Relaxed structures from a DFT study of MoCl5 adsorbed on Mo/N-terminated β-Mo2N(001)

They can include metastable forms and reference structures, such as a clean host or a free molecule. Learned potentials proposed many of the starting structures, and made any amorphous part.

A slab (Cl5Mo73N36, net moment 1 μB), relaxed in rev-vdW-DF2 with the first 72 atoms held:
114
Lattice="12.0037 0 0 -3.0009 9.0027 0 0 0 27.5" pbc="T T F"
Mo 1.511 1.5 6
Mo 7.512 1.5 6
Mo -1.49 4.501 6
Mo 4.511 4.501 6
Mo 1.51 7.502 6
Mo 7.512 7.502 6
N 0.01 0 6.094
N 6.012 0 6.094
N 3.011 3.001 6.094
N 9.013 3.001 6.094
N 0.01 6.002 6.094
N 6.012 6.002 6.094
Mo 4.511 1.5 6.189
Mo 10.513 1.5 6.189
Mo 1.511 4.501 6.189
Mo 7.512 4.501 6.189
Mo -1.49 7.502 6.189
Mo 4.511 7.502 6.189
Mo 3.011 0 7.997
Mo 9.013 0 7.997
Mo 0.01 3.001 7.997
Mo 6.012 3.001 7.997
Mo 3.011 6.002 7.997
Mo 9.013 6.002 7.997
N 1.511 1.5 8.091
N 7.512 1.5 8.091
N -1.49 4.501 8.091
N 4.511 4.501 8.091
N 1.51 7.502 8.091
N 7.512 7.502 8.091
Mo 0.01 0 8.185
Mo 6.012 0 8.185
Mo 3.011 3.001 8.185
Mo 9.013 3.001 8.185
Mo 0.01 6.002 8.185
Mo 6.012 6.002 8.185
Mo 4.511 1.5 9.993
Mo 10.513 1.5 9.993
Mo 1.511 4.501 9.993
Mo 7.512 4.501 9.993
Mo -1.49 7.502 9.993
Mo 4.511 7.502 9.993
N 3.011 0 10.088
N 9.013 0 10.088
N 0.01 3.001 10.088
N 6.012 3.001 10.088
N 3.011 6.002 10.088
N 9.013 6.002 10.088
Mo 1.511 1.5 10.182
Mo 7.512 1.5 10.182
Mo -1.49 4.501 10.182
Mo 4.511 4.501 10.182
Mo 1.51 7.502 10.182
Mo 7.512 7.502 10.182
Mo 0.01 0 11.99
Mo 6.012 0 11.99
Mo 3.011 3.001 11.99
Mo 9.013 3.001 11.99
Mo 0.01 6.002 11.99
Mo 6.012 6.002 11.99
N 4.511 1.5 12.084
N 10.513 1.5 12.084
N 1.511 4.501 12.084
N 7.512 4.501 12.084
N -1.49 7.502 12.084
N 4.511 7.502 12.084
Mo 3.011 0 12.178
Mo 9.013 0 12.178
Mo 0.01 3.001 12.178
Mo 6.012 3.001 12.178
Mo 3.011 6.002 12.178
Mo 9.013 6.002 12.178
N 0.007 0.006 14.043
N 3.026 2.989 14.048
N 9 3.012 14.05
N 0.015 5.995 14.043
Mo 1.504 1.478 14.132
Mo -1.482 4.525 14.139
N 6.011 6.002 14.055
Mo 1.494 7.492 14.129
Mo 7.529 7.516 14.138
N 3.015 9.001 14.053
Mo 7.507 1.5 14.163
Mo 4.518 4.497 14.163
Mo -1.489 7.503 14.239
Mo 4.538 1.518 14.254
Mo 10.511 1.521 14.257
Mo 1.51 4.479 14.257
Mo 7.485 4.482 14.254
Mo 4.514 7.504 14.267
Mo 6.046 0.014 16.049
Mo 0.011 2.999 15.963
Mo 3.018 3.034 16.039
Mo 6.012 3.002 15.964
Mo 9.004 2.97 16.04
Mo 3.019 6.004 15.967
Mo 5.975 5.99 16.05
Mo 6.003 9.001 15.972
Mo -0.048 6.044 16.13
Mo 9.03 6.028 16.069
Mo -2.942 8.953 16.13
Mo -0.007 8.975 16.064
N 1.512 1.546 16.227
N 10.509 4.451 16.235
N 1.57 7.486 16.217
N 7.449 7.515 16.229
N 7.503 1.514 16.358
N 4.52 4.489 16.358
Mo -1.489 7.503 18.249
Cl 3.234 0.206 18.466
Cl 11.799 0.23 18.52
Cl 0.229 5.776 18.52
Cl 8.794 5.796 18.471
Cl -1.487 7.503 20.625

A slab (Cl5Mo73N36), relaxed in rev-vdW-DF2 with the first 72 atoms held:
114
Lattice="12.0037 0 0 -3.0009 9.0027 0 0 0 27.5" pbc="T T F"
Mo 1.511 1.5 6
Mo 7.512 1.5 6
Mo -1.49 4.501 6
Mo 4.511 4.501 6
Mo 1.51 7.502 6
Mo 7.512 7.502 6
N 0.01 0 6.094
N 6.012 0 6.094
N 3.011 3.001 6.094
N 9.013 3.001 6.094
N 0.01 6.002 6.094
N 6.012 6.002 6.094
Mo 4.511 1.5 6.189
Mo 10.513 1.5 6.189
Mo 1.511 4.501 6.189
Mo 7.512 4.501 6.189
Mo -1.49 7.502 6.189
Mo 4.511 7.502 6.189
Mo 3.011 0 7.997
Mo 9.013 0 7.997
Mo 0.01 3.001 7.997
Mo 6.012 3.001 7.997
Mo 3.011 6.002 7.997
Mo 9.013 6.002 7.997
N 1.511 1.5 8.091
N 7.512 1.5 8.091
N -1.49 4.501 8.091
N 4.511 4.501 8.091
N 1.51 7.502 8.091
N 7.512 7.502 8.091
Mo 0.01 0 8.185
Mo 6.012 0 8.185
Mo 3.011 3.001 8.185
Mo 9.013 3.001 8.185
Mo 0.01 6.002 8.185
Mo 6.012 6.002 8.185
Mo 4.511 1.5 9.993
Mo 10.513 1.5 9.993
Mo 1.511 4.501 9.993
Mo 7.512 4.501 9.993
Mo -1.49 7.502 9.993
Mo 4.511 7.502 9.993
N 3.011 0 10.088
N 9.013 0 10.088
N 0.01 3.001 10.088
N 6.012 3.001 10.088
N 3.011 6.002 10.088
N 9.013 6.002 10.088
Mo 1.511 1.5 10.182
Mo 7.512 1.5 10.182
Mo -1.49 4.501 10.182
Mo 4.511 4.501 10.182
Mo 1.51 7.502 10.182
Mo 7.512 7.502 10.182
Mo 0.01 0 11.99
Mo 6.012 0 11.99
Mo 3.011 3.001 11.99
Mo 9.013 3.001 11.99
Mo 0.01 6.002 11.99
Mo 6.012 6.002 11.99
N 4.511 1.5 12.084
N 10.513 1.5 12.084
N 1.511 4.501 12.084
N 7.512 4.501 12.084
N -1.49 7.502 12.084
N 4.511 7.502 12.084
Mo 3.011 0 12.178
Mo 9.013 0 12.178
Mo 0.01 3.001 12.178
Mo 6.012 3.001 12.178
Mo 3.011 6.002 12.178
Mo 9.013 6.002 12.178
N 3.004 2.999 14.031
Mo 4.573 4.443 13.975
N 0.009 6.014 14.031
N 6.008 5.987 14.047
N 11.997 0.006 14.074
N 9.018 3 14.075
Mo 1.534 7.481 14.113
N 3.012 9 14.051
Mo 1.51 1.54 14.186
Mo 7.525 1.462 14.193
Mo -1.449 4.507 14.177
Mo 1.441 4.481 14.249
Mo 7.484 7.5 14.176
Mo 4.501 1.524 14.269
Mo 10.521 1.531 14.271
Mo 7.484 4.495 14.26
Mo -1.488 7.517 14.272
Mo 4.515 7.55 14.251
Mo 2.966 0.045 15.956
Mo -0.036 2.987 15.994
Mo 6.011 3.019 15.959
Mo 3.049 5.947 15.967
Mo 9.005 5.984 15.963
Mo 5.955 8.942 16.042
Mo 0.018 0.025 16.057
Mo 6.01 0.107 16.125
Mo 8.964 3.05 16.061
Mo 2.92 3.082 16.077
N 4.593 4.492 16.082
Mo -0.079 6.011 16.114
Mo 6.019 6.15 16.082
N 1.427 7.589 16.231
N 7.556 1.543 16.344
N 10.478 4.476 16.343
N 7.606 7.532 16.32
N 1.488 1.54 16.354
Mo 2.388 6.922 18.094
Cl 5.157 7.45 18.086
Cl 2.507 4.241 18.224
Cl 5.22 0.375 18.441
Cl 0.015 6.413 18.554
Cl 2.967 6.622 20.337

A slab (Cl5Mo73N36), relaxed in rev-vdW-DF2 with the first 72 atoms held:
114
Lattice="12.0037 0 0 -3.0009 9.0027 0 0 0 27.5" pbc="T T F"
Mo 1.511 1.5 6
Mo 7.512 1.5 6
Mo -1.49 4.501 6
Mo 4.511 4.501 6
Mo 1.51 7.502 6
Mo 7.512 7.502 6
N 0.01 0 6.094
N 6.012 0 6.094
N 3.011 3.001 6.094
N 9.013 3.001 6.094
N 0.01 6.002 6.094
N 6.012 6.002 6.094
Mo 4.511 1.5 6.189
Mo 10.513 1.5 6.189
Mo 1.511 4.501 6.189
Mo 7.512 4.501 6.189
Mo -1.49 7.502 6.189
Mo 4.511 7.502 6.189
Mo 3.011 0 7.997
Mo 9.013 0 7.997
Mo 0.01 3.001 7.997
Mo 6.012 3.001 7.997
Mo 3.011 6.002 7.997
Mo 9.013 6.002 7.997
N 1.511 1.5 8.091
N 7.512 1.5 8.091
N -1.49 4.501 8.091
N 4.511 4.501 8.091
N 1.51 7.502 8.091
N 7.512 7.502 8.091
Mo 0.01 0 8.185
Mo 6.012 0 8.185
Mo 3.011 3.001 8.185
Mo 9.013 3.001 8.185
Mo 0.01 6.002 8.185
Mo 6.012 6.002 8.185
Mo 4.511 1.5 9.993
Mo 10.513 1.5 9.993
Mo 1.511 4.501 9.993
Mo 7.512 4.501 9.993
Mo -1.49 7.502 9.993
Mo 4.511 7.502 9.993
N 3.011 0 10.088
N 9.013 0 10.088
N 0.01 3.001 10.088
N 6.012 3.001 10.088
N 3.011 6.002 10.088
N 9.013 6.002 10.088
Mo 1.511 1.5 10.182
Mo 7.512 1.5 10.182
Mo -1.49 4.501 10.182
Mo 4.511 4.501 10.182
Mo 1.51 7.502 10.182
Mo 7.512 7.502 10.182
Mo 0.01 0 11.99
Mo 6.012 0 11.99
Mo 3.011 3.001 11.99
Mo 9.013 3.001 11.99
Mo 0.01 6.002 11.99
Mo 6.012 6.002 11.99
N 4.511 1.5 12.084
N 10.513 1.5 12.084
N 1.511 4.501 12.084
N 7.512 4.501 12.084
N -1.49 7.502 12.084
N 4.511 7.502 12.084
Mo 3.011 0 12.178
Mo 9.013 0 12.178
Mo 0.01 3.001 12.178
Mo 6.012 3.001 12.178
Mo 3.011 6.002 12.178
Mo 9.013 6.002 12.178
N 2.998 3.002 14.032
Mo 4.57 4.45 13.962
N 0.007 6.015 14.03
N 6.009 5.988 14.046
N 6.014 0.003 14.067
N 12 0.006 14.078
N 9.019 3.002 14.077
Mo 1.532 7.477 14.084
Mo 1.511 1.537 14.197
Mo 7.532 1.462 14.199
Mo -1.452 4.51 14.177
Mo 1.435 4.479 14.247
Mo 4.522 7.549 14.243
Mo 7.488 7.5 14.18
Mo 4.492 1.53 14.266
Mo 10.524 1.533 14.272
Mo 7.485 4.5 14.262
Mo -1.496 7.509 14.275
Mo 3.006 0.072 15.971
Mo -0.04 2.986 15.997
Mo 6.016 3.02 15.953
Mo 3.031 5.937 15.972
Mo 8.999 5.982 15.967
Mo 5.954 8.943 16.043
Mo 0.022 0.028 16.061
Mo 5.998 0.111 16.12
Mo 8.955 3.04 16.064
Mo 2.917 3.102 16.074
N 4.605 4.495 16.056
Mo -0.093 5.995 16.108
Mo 6.013 6.159 16.08
N 1.435 7.554 16.177
N 10.466 4.466 16.348
N 7.606 7.536 16.327
N 1.491 1.548 16.363
N 7.547 1.535 16.364
Mo 2.358 7.014 18.071
Cl 5.13 7.498 18.075
Cl 2.651 4.367 18.226
Cl 4.781 0.456 18.267
Cl 0.007 6.411 18.539
Cl 2.89 6.885 20.34

A slab (Cl5Mo73N36), relaxed in rev-vdW-DF2 with the first 72 atoms held:
114
Lattice="12.0037 0 0 -3.0009 9.0027 0 0 0 27.5" pbc="T T F"
Mo 1.511 1.5 6
Mo 7.512 1.5 6
Mo -1.49 4.501 6
Mo 4.511 4.501 6
Mo 1.51 7.502 6
Mo 7.512 7.502 6
N 0.01 0 6.094
N 6.012 0 6.094
N 3.011 3.001 6.094
N 9.013 3.001 6.094
N 0.01 6.002 6.094
N 6.012 6.002 6.094
Mo 4.511 1.5 6.189
Mo 10.513 1.5 6.189
Mo 1.511 4.501 6.189
Mo 7.512 4.501 6.189
Mo -1.49 7.502 6.189
Mo 4.511 7.502 6.189
Mo 3.011 0 7.997
Mo 9.013 0 7.997
Mo 0.01 3.001 7.997
Mo 6.012 3.001 7.997
Mo 3.011 6.002 7.997
Mo 9.013 6.002 7.997
N 1.511 1.5 8.091
N 7.512 1.5 8.091
N -1.49 4.501 8.091
N 4.511 4.501 8.091
N 1.51 7.502 8.091
N 7.512 7.502 8.091
Mo 0.01 0 8.185
Mo 6.012 0 8.185
Mo 3.011 3.001 8.185
Mo 9.013 3.001 8.185
Mo 0.01 6.002 8.185
Mo 6.012 6.002 8.185
Mo 4.511 1.5 9.993
Mo 10.513 1.5 9.993
Mo 1.511 4.501 9.993
Mo 7.512 4.501 9.993
Mo -1.49 7.502 9.993
Mo 4.511 7.502 9.993
N 3.011 0 10.088
N 9.013 0 10.088
N 0.01 3.001 10.088
N 6.012 3.001 10.088
N 3.011 6.002 10.088
N 9.013 6.002 10.088
Mo 1.511 1.5 10.182
Mo 7.512 1.5 10.182
Mo -1.49 4.501 10.182
Mo 4.511 4.501 10.182
Mo 1.51 7.502 10.182
Mo 7.512 7.502 10.182
Mo 0.01 0 11.99
Mo 6.012 0 11.99
Mo 3.011 3.001 11.99
Mo 9.013 3.001 11.99
Mo 0.01 6.002 11.99
Mo 6.012 6.002 11.99
N 4.511 1.5 12.084
N 10.513 1.5 12.084
N 1.511 4.501 12.084
N 7.512 4.501 12.084
N -1.49 7.502 12.084
N 4.511 7.502 12.084
Mo 3.011 0 12.178
Mo 9.013 0 12.178
Mo 0.01 3.001 12.178
Mo 6.012 3.001 12.178
Mo 3.011 6.002 12.178
Mo 9.013 6.002 12.178
N 9.005 3.001 14.031
Mo -1.429 4.445 13.973
N 0.006 5.988 14.047
N 6.011 6.015 14.031
N 5.996 0.007 14.074
N 3.016 3.002 14.075
Mo 7.537 7.481 14.112
N -2.989 9.001 14.052
Mo 1.523 1.463 14.192
Mo 7.511 1.541 14.186
Mo 4.553 4.509 14.177
Mo 7.441 4.482 14.248
Mo 1.483 7.5 14.176
Mo 4.52 1.532 14.27
Mo 10.502 1.526 14.269
Mo 1.483 4.496 14.261
Mo -1.487 7.55 14.251
Mo 4.513 7.516 14.272
Mo 8.968 0.046 15.955
Mo 0.01 3.02 15.958
Mo 5.965 2.987 15.994
Mo 9.048 5.946 15.97
Mo 3.002 5.984 15.964
Mo -0.047 8.943 16.041
Mo 6.021 0.026 16.057
Mo 0.008 0.11 16.125
Mo 2.963 3.05 16.061
Mo 8.923 3.085 16.076
N -1.407 4.494 16.079
Mo 5.923 6.013 16.114
Mo 0.017 6.153 16.082
N 7.43 7.592 16.231
N 1.554 1.545 16.344
N 4.477 4.478 16.343
N 1.604 7.533 16.32
N 7.49 1.542 16.355
Mo 8.393 6.938 18.092
Cl -0.843 7.466 18.083
Cl 8.522 4.262 18.22
Cl 11.207 0.391 18.434
Cl 6.02 6.42 18.553
Cl 8.967 6.648 20.338

A slab (Cl5Mo73N36), relaxed in rev-vdW-DF2 with the first 72 atoms held:
114
Lattice="12.0037 0 0 -3.0009 9.0027 0 0 0 27.5" pbc="T T F"
Mo 1.511 1.5 6
Mo 7.512 1.5 6
Mo -1.49 4.501 6
Mo 4.511 4.501 6
Mo 1.51 7.502 6
Mo 7.512 7.502 6
N 0.01 0 6.094
N 6.012 0 6.094
N 3.011 3.001 6.094
N 9.013 3.001 6.094
N 0.01 6.002 6.094
N 6.012 6.002 6.094
Mo 4.511 1.5 6.189
Mo 10.513 1.5 6.189
Mo 1.511 4.501 6.189
Mo 7.512 4.501 6.189
Mo -1.49 7.502 6.189
Mo 4.511 7.502 6.189
Mo 3.011 0 7.997
Mo 9.013 0 7.997
Mo 0.01 3.001 7.997
Mo 6.012 3.001 7.997
Mo 3.011 6.002 7.997
Mo 9.013 6.002 7.997
N 1.511 1.5 8.091
N 7.512 1.5 8.091
N -1.49 4.501 8.091
N 4.511 4.501 8.091
N 1.51 7.502 8.091
N 7.512 7.502 8.091
Mo 0.01 0 8.185
Mo 6.012 0 8.185
Mo 3.011 3.001 8.185
Mo 9.013 3.001 8.185
Mo 0.01 6.002 8.185
Mo 6.012 6.002 8.185
Mo 4.511 1.5 9.993
Mo 10.513 1.5 9.993
Mo 1.511 4.501 9.993
Mo 7.512 4.501 9.993
Mo -1.49 7.502 9.993
Mo 4.511 7.502 9.993
N 3.011 0 10.088
N 9.013 0 10.088
N 0.01 3.001 10.088
N 6.012 3.001 10.088
N 3.011 6.002 10.088
N 9.013 6.002 10.088
Mo 1.511 1.5 10.182
Mo 7.512 1.5 10.182
Mo -1.49 4.501 10.182
Mo 4.511 4.501 10.182
Mo 1.51 7.502 10.182
Mo 7.512 7.502 10.182
Mo 0.01 0 11.99
Mo 6.012 0 11.99
Mo 3.011 3.001 11.99
Mo 9.013 3.001 11.99
Mo 0.01 6.002 11.99
Mo 6.012 6.002 11.99
N 4.511 1.5 12.084
N 10.513 1.5 12.084
N 1.511 4.501 12.084
N 7.512 4.501 12.084
N -1.49 7.502 12.084
N 4.511 7.502 12.084
Mo 3.011 0 12.178
Mo 9.013 0 12.178
Mo 0.01 3.001 12.178
Mo 6.012 3.001 12.178
Mo 3.011 6.002 12.178
Mo 9.013 6.002 12.178
N 3.004 3 14.032
Mo 4.573 4.444 13.975
N 0.009 6.016 14.031
N 6.007 5.989 14.047
N 11.997 0.007 14.074
N 9.018 3.002 14.074
Mo 1.535 7.482 14.113
N 3.013 9.001 14.051
Mo 1.509 1.541 14.185
Mo 7.526 1.464 14.192
Mo -1.449 4.509 14.177
Mo 1.44 4.483 14.248
Mo 7.485 7.501 14.176
Mo 4.501 1.526 14.269
Mo 10.522 1.532 14.27
Mo 7.484 4.497 14.261
Mo -1.488 7.518 14.272
Mo 4.515 7.55 14.251
Mo 2.966 0.047 15.955
Mo -0.036 2.988 15.994
Mo 6.012 3.021 15.959
Mo 3.049 5.947 15.97
Mo 9.005 5.984 15.964
Mo 5.955 8.944 16.041
Mo 0.019 0.026 16.057
Mo 6.01 0.111 16.124
Mo 2.921 3.087 16.077
Mo 8.966 3.051 16.061
N 4.595 4.494 16.082
Mo -0.077 6.014 16.115
Mo 6.02 6.153 16.083
N 1.427 7.593 16.231
N 7.557 1.546 16.344
N 10.48 4.479 16.343
N 7.607 7.533 16.319
N 1.489 1.543 16.354
Mo 2.388 6.938 18.092
Cl 5.161 7.472 18.082
Cl 2.515 4.265 18.22
Cl 5.209 0.394 18.433
Cl 0.015 6.424 18.553
Cl 2.967 6.652 20.337
